Relaxed structures: Fm-3m YB12(110) on Im-3m W(110)

2 cells of YB12(110) on 11 of W(110), with [1-10] along [1-13]; the film is strained by −1.1% and −1.1% in the plane and +0.3% along its normal. The learned potential PET-MAD placed the film on the substrate, for up to three pairs of terminations. DFT then relaxed up to 6 Å on each side of the interface, with the rest of the substrate held and the rest of the film rigid, and the same atoms of each slab alone.

The interface (96 B, 66 W and 8 Y atoms), relaxed in r2SCAN+rVV10:
170
Lattice="0.9119 5.1584 0 -14.5901 2.5792 0 0 0 35.84" pbc="T T F"
W -7.294 1.292 6.756
W -4.559 1.292 6.756
W -1.823 1.292 6.756
W -13.677 3.871 6.756
W -10.942 3.871 6.756
W -8.206 3.871 6.756
W -5.47 3.871 6.756
W -2.735 3.871 6.756
W 0.001 3.872 6.756
W -11.854 6.451 6.756
W -9.118 6.451 6.756
W 0.001 0.001 8.907
W -11.853 2.58 8.907
W -9.118 2.58 8.907
W -6.382 2.58 8.907
W -3.646 2.58 8.907
W -0.911 2.58 8.907
W -12.765 5.16 8.907
W -10.029 5.16 8.907
W -7.294 5.16 8.907
W -4.558 5.16 8.907
W -1.822 5.16 8.907
W -7.295 1.29 11.135
W -4.559 1.29 11.135
W -1.824 1.29 11.135
W -13.678 3.869 11.135
W -10.943 3.869 11.135
W -8.207 3.869 11.135
W -5.471 3.869 11.135
W -2.736 3.869 11.135
W 0 3.869 11.135
W -11.854 6.448 11.135
W -9.119 6.448 11.135
W -14.58 2.58 13.377
W -11.851 2.591 13.382
W -9.125 2.592 13.383
W -6.396 2.576 13.373
W -3.648 2.564 13.358
W -0.898 2.572 13.362
W -4.572 5.15 13.362
W -1.813 5.142 13.358
W -12.758 5.164 13.376
W -10.022 5.171 13.379
W -7.305 5.17 13.374
W -4.569 1.24 15.561
W -1.834 1.244 15.592
W -7.297 1.314 15.638
W -5.492 3.844 15.584
W -2.745 3.822 15.552
W 0.014 3.84 15.63
W -13.681 3.866 15.621
W -10.931 3.928 15.63
W -8.188 3.928 15.646
W -11.846 6.46 15.614
W -9.093 6.519 15.63
W -4.54 5.063 17.693
W -6.387 2.476 17.846
W -3.701 2.506 17.755
W -14.497 2.578 17.832
W -1.015 2.559 17.77
W -11.836 2.662 17.821
W -1.785 5.125 17.802
W -9.971 5.296 17.806
W -9.142 2.725 17.885
W -12.818 5.166 17.922
W -7.259 5.173 17.935
B -10.59 3.952 19.404
B 0.087 2.043 19.547
B -7.562 3.622 19.48
B -1.109 0.727 19.55
B -7.847 1.933 19.582
B -10.498 2.289 19.646
B -2.697 3.095 19.577
B -12.238 6.703 19.586
B -2.882 1.309 19.651
B -4.822 5.743 19.73
B -3.966 4.123 20.227
B -6.021 4.409 20.166
B -11.467 5.216 20.283
B -13.336 5.526 20.348
B -9.052 3.08 20.392
B -1.586 2.099 20.497
B -13.492 7.463 20.467
B -3.335 5.817 20.569
B -10.828 6.864 20.584
B -6.133 6.107 20.695
B -5.493 1.683 21.197
B -5.197 3.36 21.227
Y -8.59 5.719 21.265
B -12.877 2.9 21.357
Y -1.307 4.523 21.422
B -12.519 4.549 21.468
B -9.028 3.15 22.128
B -6.296 4.567 22.086
B -11.093 5.348 22.148
B -1.682 1.995 22.205
B -3.86 4.069 22.163
B -13.608 5.747 22.209
B -13.398 7.492 22.227
B -3.529 5.813 22.29
B -5.931 6.275 22.338
B -10.813 7.053 22.291
B -7.638 3.921 23.001
B -10.054 4.31 23.032
B -0.69 0.837 23.09
B -3.089 1.291 23.097
B -7.89 2.181 23.111
B -10.405 2.574 23.092
B -0.315 2.572 23.11
B -2.817 3.038 23.061
B -4.912 5.143 23.139
B -12.222 6.442 23.105
B -8.398 6.639 23.928
Y -5.353 2.56 23.99
B -1.423 3.657 23.981
Y -12.683 3.82 24
B -8.694 4.969 23.957
B -1.135 5.327 23.977
B -0.67 0.843 24.876
B -3.079 1.269 24.878
B -7.965 2.133 24.876
B -10.374 2.559 24.878
B -0.308 2.57 24.864
B -2.826 3.016 24.864
B -7.603 3.86 24.864
B -10.121 4.306 24.864
B -4.909 5.167 24.85
B -12.204 6.457 24.85
B -3.854 4.037 25.75
B -11.149 5.327 25.75
B -3.484 5.77 25.713
B -6.039 6.222 25.709
B -10.78 7.059 25.713
B -13.334 7.512 25.709
B -1.706 2.009 25.777
B -9.001 3.299 25.777
B -6.288 4.468 25.752
B -13.583 5.757 25.752
Y -1.262 4.51 26.521
Y -8.557 5.8 26.521
B -5.537 1.621 26.64
B -12.832 2.91 26.64
B -5.239 3.304 26.591
B -12.534 4.593 26.591
B -1.681 2.135 27.515
B -8.976 3.425 27.515
B -3.432 5.71 27.486
B -6.111 6.181 27.484
B -10.727 7 27.486
B -13.406 7.471 27.484
B -4.006 3.999 27.595
B -6.158 4.377 27.598
B -11.302 5.288 27.595
B -13.453 5.666 27.598
B -4.879 5.345 28.293
B -12.174 6.635 28.293
B -0.76 0.826 28.402
B -2.998 1.225 28.402
B -8.055 2.116 28.402
B -10.293 2.515 28.402
B -2.949 2.929 28.443
B -10.244 4.218 28.443
B -0.221 2.442 28.451
B -7.516 3.732 28.451
B -1.445 3.482 28.968
B -8.74 4.771 28.968
Y -5.388 2.464 29.135
Y -12.683 3.754 29.135
B -1.159 5.123 29.062
B -8.454 6.412 29.062

The strained slab of Fm-3m YB12(110) alone (96 B and 8 Y atoms), relaxed in r2SCAN+rVV10:
104
Lattice="0.9119 5.1584 0 -14.5901 2.5792 0 0 0 23.04" pbc="T T F"
B -1.015 0.943 6.725
B -2.724 1.245 6.725
B -8.31 2.232 6.725
B -10.019 2.535 6.725
B -0.212 2.357 6.87
B -2.993 2.848 6.871
B -7.507 3.646 6.87
B -10.288 4.138 6.871
B -4.843 5.547 7.016
B -12.138 6.837 7.016
B -3.915 4.101 7.394
B -6.211 4.507 7.394
B -11.21 5.391 7.394
B -13.506 5.796 7.394
B -3.284 5.817 7.473
B -6.216 6.335 7.473
B -10.579 7.107 7.473
B -13.511 7.625 7.473
B -1.67 2.218 7.748
B -8.966 3.507 7.748
B -5.523 1.701 8.142
B -12.818 2.99 8.142
B -5.23 3.359 8.252
B -12.525 4.649 8.252
Y -1.257 4.557 8.425
Y -8.553 5.846 8.425
B -3.995 4.061 9.324
B -6.151 4.443 9.324
B -11.29 5.351 9.324
B -13.446 5.732 9.324
B -3.487 5.801 9.284
B -6.03 6.251 9.284
B -10.782 7.091 9.284
B -13.325 7.54 9.284
B -1.676 2.184 9.442
B -8.971 3.474 9.442
B -0.668 0.868 10.18
B -3.075 1.294 10.181
B -7.963 2.158 10.18
B -10.37 2.584 10.181
B -0.192 2.563 10.246
B -2.941 3.049 10.245
B -7.487 3.852 10.246
B -10.236 4.338 10.245
B -4.889 5.289 10.207
B -12.184 6.579 10.207
B -1.422 3.622 10.975
B -8.717 4.912 10.975
B -1.119 5.337 11.031
B -8.414 6.627 11.031
Y -5.371 2.561 11.111
Y -12.666 3.851 11.111
B -0.667 0.87 12.006
B -3.075 1.296 12.008
B -7.962 2.16 12.006
B -10.37 2.586 12.008
B -0.304 2.597 11.995
B -2.823 3.043 11.994
B -7.599 3.887 11.995
B -10.118 4.333 11.994
B -4.906 5.194 11.981
B -12.201 6.484 11.981
B -3.481 5.797 12.843
B -6.036 6.249 12.84
B -10.776 7.086 12.843
B -13.331 7.539 12.84
B -1.703 2.036 12.908
B -8.998 3.326 12.908
B -3.851 4.064 12.881
B -6.285 4.495 12.882
B -11.146 5.354 12.881
B -13.58 5.784 12.882
B -5.236 3.33 13.722
Y -1.259 4.537 13.652
B -12.53 4.62 13.722
Y -8.554 5.827 13.652
B -5.534 1.648 13.771
B -12.829 2.937 13.771
B -1.678 2.162 14.646
B -8.973 3.452 14.646
B -3.429 5.737 14.617
B -6.107 6.208 14.614
B -10.724 7.027 14.617
B -13.402 7.498 14.614
B -4.003 4.026 14.726
B -6.155 4.404 14.729
B -11.298 5.315 14.726
B -13.45 5.693 14.729
B -4.876 5.372 15.424
B -12.171 6.662 15.424
B -0.757 0.853 15.533
B -2.995 1.252 15.533
B -8.052 2.143 15.533
B -10.29 2.542 15.533
B -0.218 2.469 15.581
B -2.946 2.956 15.574
B -7.513 3.759 15.581
B -10.241 4.245 15.574
B -1.441 3.509 16.099
B -8.737 4.798 16.099
B -1.155 5.15 16.193
B -8.45 6.439 16.193
Y -5.385 2.491 16.266
Y -12.68 3.781 16.266

The interface (96 B, 66 W and 8 Y atoms), relaxed in r2SCAN+rVV10:
170
Lattice="0.9119 5.1584 0 -14.5901 2.5792 0 0 0 38.4" pbc="T T F"
W -7.294 1.292 7.616
W -4.559 1.292 7.616
W -1.823 1.292 7.616
W -13.677 3.871 7.616
W -10.942 3.871 7.616
W -8.206 3.871 7.616
W -5.47 3.871 7.616
W -2.735 3.871 7.616
W 0.001 3.872 7.616
W -11.854 6.451 7.616
W -9.118 6.451 7.616
W 0.001 0.001 9.767
W -11.853 2.58 9.767
W -9.118 2.58 9.767
W -6.382 2.58 9.767
W -3.646 2.58 9.767
W -0.911 2.58 9.767
W -12.765 5.16 9.767
W -10.029 5.16 9.767
W -7.294 5.16 9.767
W -4.558 5.16 9.767
W -1.822 5.16 9.767
W -7.295 1.29 11.995
W -4.559 1.29 11.995
W -1.824 1.29 11.995
W -13.678 3.869 11.995
W -10.943 3.869 11.995
W -8.207 3.869 11.995
W -5.471 3.869 11.995
W -2.736 3.869 11.995
W 0 3.869 11.995
W -11.854 6.448 11.995
W -9.119 6.448 11.995
W -11.848 2.564 14.209
W -3.667 2.6 14.228
W -0.904 2.604 14.194
W -12.774 5.132 14.21
W -10.008 5.147 14.223
W -4.574 5.165 14.246
W -1.827 5.167 14.206
W -13.672 7.734 14.227
W -9.095 2.569 14.251
W -6.385 2.586 14.268
W -7.278 5.156 14.269
W -1.789 1.389 16.313
W -10.925 3.881 16.408
W -11.884 6.375 16.387
W -4.566 1.278 16.45
W -13.715 3.85 16.483
W -8.181 3.874 16.538
W -2.731 3.923 16.455
W 0.033 3.851 16.489
W -9.098 6.43 16.461
W -5.459 3.862 16.561
W -6.354 6.434 16.581
W -11.974 2.565 18.359
W -1.329 5.343 18.467
W -3.626 2.411 18.597
W -9.169 2.504 18.653
W -0.893 2.74 18.711
W -10.055 5.155 18.791
W -7.344 5.165 18.83
W -12.85 5.046 18.909
W -4.56 5.196 18.936
W -6.348 2.668 18.963
W -14.42 2.568 19.756
B -2.752 4.009 19.797
B -2.682 5.707 20.035
B -10.814 1.972 20.054
B -11.553 6.485 20.123
B -4.732 1.682 20.485
B -12.2 3.201 20.468
B -4.349 3.471 20.462
B -8.654 6.094 20.503
B -1.365 4.628 20.638
B -11.438 4.772 20.691
B -5.72 4.515 20.819
B -6.335 1.149 20.894
B -12.672 5.922 21.341
Y -2.09 2.088 21.464
Y -9.035 3.507 21.459
B -13.233 2.483 21.612
B 0.156 0.968 22.217
B -11.722 3.14 22.225
B -4.463 3.524 22.25
B -4.737 1.701 22.282
B -6.904 2.079 22.284
B -6.526 3.896 22.308
B -1.534 4.654 22.339
B -13.948 5.212 22.305
B -8.723 6.015 22.256
B -11.571 4.874 22.421
B -3.61 0.671 23.147
B -10.689 2.058 23.083
B -3.05 4.132 23.146
B -1.075 0.272 23.186
B -8.27 1.531 23.171
B -0.371 3.676 23.215
B -12.937 4.023 23.196
B -7.624 4.96 23.165
B -10.211 5.517 23.225
B -5.642 2.781 23.259
B -1.877 3.041 23.936
B -2.189 1.357 23.981
B -9.363 2.675 24.012
B -9.082 4.342 23.979
Y -5.188 5.384 24.103
Y -12.483 6.703 24.07
B -10.777 1.972 24.902
B -12.938 4.05 24.928
B -1.117 0.276 24.964
B -3.496 0.688 24.963
B -8.382 1.577 24.985
B -5.63 2.801 24.971
B -0.506 3.658 24.966
B -2.904 4.08 24.964
B -7.742 4.975 24.95
B -10.155 5.362 24.997
B -4.528 1.726 25.832
B -7.049 2.187 25.847
B -11.823 3.016 25.832
B -14.344 3.476 25.847
B -6.726 3.903 25.8
B -14.021 5.192 25.8
B -4.216 3.445 25.853
B -11.511 4.734 25.853
B -1.538 4.747 25.885
B -8.834 6.036 25.885
B -5.942 1.068 26.623
B -13.237 2.358 26.623
B -5.325 4.562 26.615
B -12.62 5.851 26.615
Y -1.992 2.166 26.707
Y -9.287 3.456 26.707
B -4.629 1.743 27.622
B -6.937 2.102 27.634
B -11.924 3.033 27.622
B -14.232 3.391 27.634
B -6.64 3.869 27.568
B -1.52 4.723 27.622
B -13.935 5.159 27.568
B -8.815 6.013 27.622
B -4.335 3.534 27.655
B -11.63 4.823 27.655
B -0.373 3.631 28.379
B -7.668 4.92 28.379
B -3.594 0.686 28.475
B -10.889 1.975 28.475
B -3.013 4.198 28.513
B -0.07 5.308 28.505
B -10.307 5.488 28.513
B -7.365 6.598 28.505
B -5.624 2.815 28.568
B -12.919 4.105 28.568
B -1.863 3.118 29.13
B -9.158 4.408 29.13
B -2.193 1.371 29.18
B -9.488 2.66 29.18
Y -5.192 5.439 29.388
Y -12.487 6.729 29.388
B -0.547 3.933 30.122
B -7.842 5.223 30.122
B -5.898 2.882 30.235
B -13.193 4.171 30.235
B -1.35 0.397 30.323
B -8.645 1.686 30.323
B 0.381 2.729 30.679
B -6.914 4.018 30.679
B -0.014 1.14 30.823
B -7.309 2.43 30.823

The strained slab of Fm-3m YB12(110) alone (96 B and 8 Y atoms), relaxed in r2SCAN+rVV10:
104
Lattice="0.9119 5.1584 0 -14.5901 2.5792 0 0 0 24" pbc="T T F"
B -9.734 7 6.514
B -2.663 5.663 6.589
B -3.061 4.078 6.798
B -4.653 1.646 6.966
B -11.621 3.077 7.001
B -11.221 6.543 7.059
B -1.629 4.669 7.232
B -4.338 3.225 7.266
B -9.695 5.622 7.289
B -11.257 4.694 7.438
B -5.375 4.583 7.84
Y -1.847 2.029 7.86
B -13.154 2.468 7.918
Y -8.986 3.272 7.851
B -12.517 5.857 7.862
B -5.16 6.228 7.909
B -4.482 1.824 8.754
B -14.172 3.442 8.843
B -6.956 2.115 8.89
B -11.595 3.236 8.873
B -13.719 5.211 8.906
B -4.456 3.587 9.019
B -6.494 3.855 8.966
B -1.497 4.567 8.955
B -8.923 5.734 8.956
B -11.69 4.941 9.154
B -0.966 0.276 9.719
B -3.441 0.765 9.68
B -8.389 1.562 9.713
B -10.617 2.073 9.689
B -0.243 3.674 9.773
B -7.593 4.945 9.763
B -5.623 2.698 9.903
B -12.881 4.025 9.908
B -3.014 4.248 9.851
B -10.327 5.615 9.995
B -1.775 3.107 10.432
B -2.064 1.407 10.518
B -9.093 4.412 10.478
B -9.348 2.72 10.615
Y -5.161 5.403 10.703
Y -12.478 6.752 10.731
B -3.426 0.707 11.511
B -10.762 1.967 11.498
B -1.069 0.321 11.561
B -8.356 1.606 11.567
B -5.589 2.782 11.582
B -0.439 3.688 11.553
B -12.883 4.081 11.595
B -2.82 4.089 11.601
B -7.731 4.99 11.555
B -10.11 5.373 11.671
B -4.48 1.74 12.449
B -11.775 3.03 12.449
B -6.678 3.916 12.418
B -13.973 5.206 12.418
B -7.001 2.2 12.464
B -14.296 3.49 12.464
B -4.168 3.458 12.471
B -11.463 4.748 12.471
B -1.49 4.76 12.502
B -8.786 6.05 12.502
B -5.894 1.082 13.241
B -13.189 2.371 13.241
B -5.277 4.575 13.233
B -12.572 5.865 13.233
Y -1.944 2.18 13.325
Y -9.239 3.469 13.325
B -4.581 1.757 14.24
B -11.876 3.046 14.24
B -6.592 3.883 14.185
B -1.472 4.737 14.24
B -13.887 5.172 14.185
B -8.767 6.027 14.24
B -6.889 2.115 14.251
B -14.184 3.405 14.251
B -4.287 3.547 14.273
B -11.582 4.837 14.273
B -0.325 3.644 14.996
B -7.621 4.934 14.996
B -3.546 0.699 15.093
B -10.841 1.989 15.093
B -2.965 4.212 15.131
B -0.022 5.322 15.123
B -10.259 5.502 15.131
B -7.317 6.612 15.123
B -5.576 2.829 15.186
B -12.871 4.119 15.186
B -1.815 3.132 15.747
B -9.11 4.421 15.747
B -2.145 1.384 15.798
B -9.44 2.674 15.798
Y -5.144 5.453 16.006
Y -12.439 6.743 16.006
B -0.499 3.947 16.74
B -7.794 5.236 16.74
B -1.302 0.41 16.941
B -8.597 1.7 16.941
B -5.85 2.895 16.853
B -13.145 4.185 16.853
B 0.429 2.742 17.297
B -6.866 4.032 17.297
B 0.034 1.154 17.44
B -7.261 2.443 17.44

The interface (96 B, 66 W and 8 Y atoms), relaxed in r2SCAN+rVV10:
170
Lattice="0.9119 5.1584 0 -14.5901 2.5792 0 0 0 35.84" pbc="T T F"
W -7.294 1.292 6.743
W -4.559 1.292 6.743
W -1.823 1.292 6.743
W -13.677 3.871 6.743
W -10.942 3.871 6.743
W -8.206 3.871 6.743
W -5.47 3.871 6.743
W -2.735 3.871 6.743
W 0.001 3.872 6.743
W -11.854 6.451 6.743
W -9.118 6.451 6.743
W 0.001 0.001 8.894
W -11.853 2.58 8.894
W -9.118 2.58 8.894
W -6.382 2.58 8.894
W -3.646 2.58 8.894
W -0.911 2.58 8.894
W -12.765 5.16 8.894
W -10.029 5.16 8.894
W -7.294 5.16 8.894
W -4.558 5.16 8.894
W -1.822 5.16 8.894
W -7.295 1.29 11.122
W -4.559 1.29 11.122
W -1.824 1.29 11.122
W -13.678 3.869 11.122
W -10.943 3.869 11.122
W -8.207 3.869 11.122
W -5.471 3.869 11.122
W -2.736 3.869 11.122
W 0 3.869 11.122
W -11.854 6.448 11.122
W -9.119 6.448 11.122
W -11.86 2.569 13.35
W -0.928 2.572 13.348
W -10.02 5.148 13.348
W -12.767 5.157 13.348
W 0.904 5.156 13.335
W -9.117 2.567 13.36
W -6.383 2.58 13.368
W -3.661 2.583 13.363
W -7.288 5.151 13.37
W -4.565 5.165 13.368
W -1.834 5.155 13.358
W -0.045 3.833 15.539
W -7.303 1.297 15.634
W -4.552 1.27 15.615
W -1.865 1.323 15.586
W -10.957 3.831 15.575
W -13.649 3.878 15.559
W -8.212 3.868 15.598
W -5.453 3.856 15.624
W -2.753 3.878 15.617
W -11.832 6.391 15.565
W -9.123 6.468 15.575
W 0.888 5.112 17.449
W -6.322 2.665 17.733
W -10.002 5.121 17.677
W -0.826 2.588 17.85
W -7.335 5.079 17.785
W -3.598 2.578 17.945
W -12.824 5.084 17.908
W -1.798 5.131 17.926
W -4.53 5.231 17.95
W -12.012 2.461 18.008
W -9.32 2.589 17.962
B -10.767 3.899 19.391
B -3.215 4.209 19.541
B -10.686 5.724 19.581
Y -0.126 0.226 19.905
Y -7.436 1.51 19.954
B -3.51 2.565 20.04
B -2.302 1.426 20.117
B -5.038 1.909 20.129
B -9.032 6.278 20.185
B -9.633 2.821 20.317
B 0.347 2.832 20.267
B -12.19 3.304 20.335
B -6.955 4.16 20.26
B -1.803 4.947 20.344
B -4.289 5.367 20.352
B -11.619 6.805 20.402
B -3.766 1.106 21.154
B -11.05 2.202 21.248
B -1.01 2.154 21.153
B -6 3.023 21.176
B -8.055 5.207 21.195
B -8.325 3.477 21.254
B -0.777 3.896 21.283
B -13.22 4.356 21.266
B -5.582 4.729 21.32
B -12.947 6.107 21.272
Y -10.626 4.786 22.086
B -0.007 1.106 22.221
Y -3.317 3.606 22.228
B -6.692 5.854 22.247
B -7.299 2.388 22.254
B 0.599 4.59 22.251
B -3.78 1.043 22.94
B -11.071 2.209 22.967
B -1.085 2.248 23.006
B -5.878 3.101 23.01
B -8.116 5.22 23.032
B -8.372 3.489 23.071
B -0.786 3.979 23.087
B -13.209 4.346 23.067
B -5.574 4.822 23.096
B -12.869 6.077 23.056
B -2.394 1.624 23.875
B -4.872 2.066 23.882
B -9.704 2.871 23.893
B -12.152 3.311 23.879
B -1.833 5.041 23.895
B -4.229 5.469 23.899
B -9.119 6.275 23.895
B -11.545 6.714 23.895
B 0.313 2.891 23.966
B -6.98 4.191 23.965
Y -0.148 0.28 24.813
Y -7.443 1.57 24.813
B -3.484 2.671 24.812
B -10.779 3.961 24.812
B -3.193 4.339 24.81
B -10.488 5.628 24.81
B -2.343 1.571 25.665
B -4.937 2.031 25.665
B -9.638 2.861 25.665
B 0.32 2.928 25.703
B -12.232 3.321 25.665
B -6.975 4.218 25.703
B -1.827 5.003 25.701
B -4.246 5.431 25.703
B -9.122 6.292 25.701
B -11.541 6.721 25.703
B -3.772 1.059 26.491
B -11.067 2.349 26.491
B -1.028 2.171 26.575
B -5.966 3.046 26.574
B -8.323 3.46 26.575
B -0.833 3.933 26.585
B -13.262 4.335 26.574
B -5.545 4.765 26.587
B -8.128 5.222 26.585
B -12.84 6.054 26.587
Y -3.337 3.506 27.385
Y -10.633 4.795 27.385
B -0.017 1.014 27.48
B -7.312 2.304 27.48
B 0.599 4.496 27.63
B -6.697 5.786 27.63
B -3.753 1.164 28.214
B -11.048 2.454 28.214
B -0.978 3.991 28.403
B -5.384 4.774 28.409
B -8.273 5.281 28.403
B -12.679 6.063 28.409
B -0.859 2.121 28.52
B -6.146 3.055 28.521
B -8.154 3.411 28.52
B -13.441 4.344 28.521
B -5.2 1.765 28.949
B -12.495 3.055 28.949
B -2.193 1.241 28.959
B -9.488 2.531 28.959
B 0.386 3.285 28.978
B -6.909 4.575 28.978
B -2.19 5.026 29.142
B -3.89 5.324 29.14
B -9.485 6.315 29.142
B -11.185 6.613 29.14

The strained slab of Fm-3m YB12(110) alone (96 B and 8 Y atoms), relaxed in r2SCAN+rVV10:
104
Lattice="0.9119 5.1584 0 -14.5901 2.5792 0 0 0 23.04" pbc="T T F"
Y -0.174 0.191 6.63
Y -7.469 1.481 6.63
B -3.277 4.048 6.849
B -10.572 5.338 6.849
B -3.528 2.463 6.917
B -10.823 3.753 6.917
B -2.307 1.414 7.382
B -5.046 1.908 7.391
B -9.602 2.703 7.383
B -12.341 3.197 7.391
B 0.345 3.136 7.524
B -6.95 4.426 7.524
B -4.068 5.377 7.543
B -11.363 6.667 7.543
B -2.039 5.012 7.559
B -9.334 6.301 7.559
B -0.906 2.091 8.22
B -6.132 3.018 8.222
B -8.201 3.38 8.22
B -13.427 4.307 8.222
B -3.759 1.19 8.373
B -11.054 2.479 8.373
B -0.942 3.88 8.399
B -5.486 4.686 8.395
B -8.237 5.169 8.399
B -12.781 5.975 8.395
B 0.583 4.483 9.127
B -6.712 5.773 9.127
B -0.031 1.002 9.238
B -7.326 2.291 9.238
Y -3.351 3.501 9.388
Y -10.646 4.791 9.388
B -3.785 1.047 10.13
B -1.046 2.171 10.11
B -11.08 2.337 10.13
B -5.973 3.041 10.113
B -8.341 3.461 10.11
B -13.268 4.331 10.113
B -0.818 3.942 10.162
B -5.579 4.784 10.158
B -8.113 5.232 10.162
B -12.874 6.074 10.158
B -2.364 1.585 11.018
B -4.935 2.04 11.02
B -9.659 2.875 11.018
B -12.231 3.329 11.02
B -1.842 5.012 11.019
B -4.251 5.437 11.018
B -9.138 6.301 11.019
B -11.546 6.727 11.018
B 0.308 2.918 11.063
B -6.987 4.208 11.063
Y -0.163 0.262 11.937
Y -7.458 1.552 11.937
B -3.499 2.653 11.936
B -10.794 3.943 11.936
B -3.208 4.321 11.934
B -10.503 5.61 11.934
B -2.357 1.554 12.789
B -4.951 2.013 12.789
B -9.653 2.843 12.789
B 0.305 2.91 12.827
B -12.246 3.303 12.789
B -6.99 4.2 12.827
B -1.842 4.985 12.825
B -4.26 5.413 12.827
B -9.137 6.274 12.825
B -11.556 6.703 12.827
B -3.786 1.041 13.615
B -11.082 2.331 13.615
B -1.042 2.153 13.698
B -5.981 3.028 13.698
B -8.337 3.442 13.698
B -0.847 3.915 13.709
B -13.276 4.317 13.698
B -5.559 4.747 13.711
B -8.142 5.204 13.709
B -12.854 6.036 13.711
Y -3.352 3.488 14.509
Y -10.647 4.777 14.509
B -0.032 0.996 14.604
B -7.327 2.286 14.604
B 0.584 4.478 14.753
B -6.711 5.768 14.753
B -3.767 1.146 15.338
B -11.062 2.436 15.338
B -0.992 3.973 15.527
B -5.398 4.756 15.533
B -8.288 5.263 15.527
B -12.693 6.045 15.533
B -0.873 2.103 15.644
B -6.16 3.037 15.645
B -8.168 3.393 15.644
B -13.455 4.326 15.645
B -2.207 1.223 16.083
B -5.214 1.747 16.073
B -9.502 2.513 16.083
B -12.509 3.037 16.073
B 0.371 3.267 16.102
B -6.924 4.557 16.102
B -2.204 5.008 16.266
B -3.904 5.306 16.264
B -9.499 6.297 16.266
B -11.199 6.595 16.264
